Relaxed crystal structures

Cu2ZnSiSeS3 (P1), relaxed in r2SCAN+rVV10:
{"group": "P1", "cell": {"a": 5.318, "b": 5.308, "c": 6.432, "alpha": 65.51, "beta": 66.01, "gamma": 90.37}, "sites": [["Cu", "1a", 0, 0, 0], ["Si", "1a", 0.4859, 0.5221, -0.009], ["Cu", "1a", 0.7366, 0.2595, 0.4719], ["Zn", "1a", 0.2557, 0.7795, 0.4806], ["S", "1a", 0.1338, 0.1659, 0.2269], ["S", "1a", 0.6119, 0.6325, 0.2264], ["S", "1a", 0.3753, 0.8779, 0.7523], ["Se", "1a", 0.8507, 0.3913, 0.744]]}
